Relaxed structures from a DFT study of an interstitial O2 molecule in amorphous In-Zn oxide (In:Zn = 2:1)

They can include metastable forms and reference structures, such as a clean host or a free molecule. Learned potentials proposed many of the starting structures, and made any amorphous part.

A periodic cell (In48O98Zn24, charge -2), relaxed in HSE06:
170
Lattice="13.0218 0 0 0 13.0218 0 0 0 13.0218" pbc="T T T"
Zn 5.688 10.877 0.104
O 3.577 4.888 0.178
In 0.008 7.544 0.241
O 2.652 1.153 0.341
O 2.216 7.682 0.419
O 10.92 7.952 0.588
O 5.053 2.085 0.65
O 2.341 10.805 0.735
Zn 12.805 4.647 0.763
O 0.351 12.812 0.828
Zn 9.7 6.352 0.908
Zn 7.292 8.694 0.927
In 6.928 2.788 1.009
In 5.875 5.952 0.975
Zn 3.325 9.233 0.985
In 3.183 3.06 1.06
O 10.864 4.307 1.115
O 6.571 12.312 1.069
O 0.964 3.207 1.199
O 10.246 0.046 1.33
O 5.251 9.349 1.343
In 8.551 11.739 1.286
O 7.747 6.879 1.357
O 11.588 10.395 1.391
In 2.434 12.587 1.749
O 0.41 6.253 1.87
O 8.639 9.737 1.996
In 2.479 6.69 2.301
In 12.115 12.125 2.317
O 6.257 4.307 2.439
In 10.666 8.823 2.471
O 4.572 6.613 2.581
O 7.453 1.684 2.742
O 3.068 3.997 2.919
O 10.417 6.484 2.922
O 2.816 8.796 2.95
Zn 9.43 0.816 3.088
In 10.511 4.236 3.146
In 6.024 12.746 3.069
O 3.875 12.98 3.138
O 1.035 11.712 3.206
In 4.98 8.719 3.317
O 8.2 12.228 3.335
O 12.525 8.637 3.582
O 1.084 1.43 3.816
In 1.312 3.482 3.847
In 4.738 4.795 3.817
In 12.678 6.527 3.827
O 5.88 10.621 3.883
O 10.41 2.317 3.961
O 12.435 4.427 4.048
In 8.015 10.143 4.039
O 11.202 12.842 3.959
O 8.687 4.707 4.054
In 8.643 6.807 4.14
O 6.967 8.114 4.071
In 1.395 9.895 4.067
In 7.337 3.164 4.176
O 1.78 6.31 4.223
Zn 12.267 1.4 4.39
O 9.739 8.754 4.352
Zn 2.393 0.035 4.595
O 5.481 3.313 5.155
O 5.898 12.945 5.214
O 4.781 6.082 5.428
O 4.34 8.737 5.404
O 2.634 11.224 5.514
In 11.647 8.757 5.596
O 8.963 11.207 5.619
Zn 10.884 11.827 5.591
O 8.108 1.924 5.703
In 4.816 10.947 5.698
O 1.572 3.992 5.83
O 11.764 6.625 5.785
In 2.762 7.287 5.76
O 1.193 8.693 5.792
O 12.405 10.656 5.792
Zn 5.002 1.537 5.886
Zn 7.772 12.928 5.859
In 6.195 7.807 6.048
O 3.141 1.021 6.193
In 10.163 2.284 6.184
O 12.321 2.293 6.168
O 8.126 6.743 6.27
In 12.629 4.517 6.447
O 6.577 9.79 6.74
O 10.685 0.263 6.813
Zn 2.263 2.59 6.897
O 10.543 4.331 6.896
Zn 10.087 6.553 6.96
In 1.101 10.408 7.099
In 4.864 5.065 7.237
O 10.313 8.709 7.188
Zn 12.781 0.898 7.444
In 8.555 10.25 7.388
Zn 7.386 2.687 7.455
O 2.98 6.256 7.571
Zn 3.036 12.722 7.65
O 5.766 1.652 7.739
O 4.65 11.502 7.71
O 1.075 12.408 7.849
O 7.837 12.489 7.782
O 5.54 7.101 7.948
O 3.701 3.542 8.046
O 6.724 4.453 7.996
O 9.175 2.213 8.147
O 0.323 5.123 8.298
O 2.268 9.265 8.436
O 1.223 2.133 8.502
In 7.48 6.399 8.473
O 8.224 8.484 8.626
Zn 5.739 9.982 8.587
In 9.722 0.136 8.688
In 6.054 12.932 8.826
In 9.795 4.047 8.9
O 9.566 6.123 8.874
O 12.631 10.299 8.886
In 3.578 7.655 8.989
In 2.245 4.681 9.073
In 10.873 9.156 9.122
O 9.61 10.953 9.093
O 11.796 0.743 9.22
Zn 4.943 2.537 9.273
O 3.698 0.061 9.538
O 7.299 9.138 9.494
O 12.202 7.647 9.727
In 0.086 12.183 9.795
Zn 2.423 1.505 9.957
In 0.85 8.95 10.023
In 12.751 2.465 10.09
O 4.58 9.139 10.071
O 6.235 11.363 10.096
O 3.939 5.473 10.207
In 12.688 5.687 10.222
O 11.326 3.999 10.287
O 1.977 7.233 10.412
In 3.797 11.118 10.393
O 6.164 1.35 10.523
O 8.586 3.603 10.541
O 7.332 6.69 10.548
O 9.142 0.367 10.676
O 1.092 3.994 10.676
O 1.698 10.944 10.704
Zn 9.336 7.05 10.765
In 8.173 10.66 10.774
O 3.814 2.552 10.909
O 9.817 8.911 10.942
O 0.918 0.856 10.998
Zn 7.937 1.839 11.064
Zn 6.134 8.165 11.178
Zn 7.652 5.035 11.443
Zn 4.629 4.199 11.592
O 11.938 11.71 11.593
In 4.646 0.908 12.028
In 3.178 6.54 11.952
O 9.46 5.658 12.141
O 12.986 9.222 12.072
In 10.502 0.173 12.228
O 11.638 1.992 12.151
In 10.167 3.631 12.218
O 4.36 11.921 12.203
O 12.713 5.829 12.262
O 6.99 9.623 12.262
O 9.334 11.277 12.425
O 5.073 7.181 12.486
In 10.913 9.828 12.457
O 6.315 4.375 12.604
In 0.736 11.117 12.583
In 0.588 1.624 12.939
O 8.603 2.315 12.915
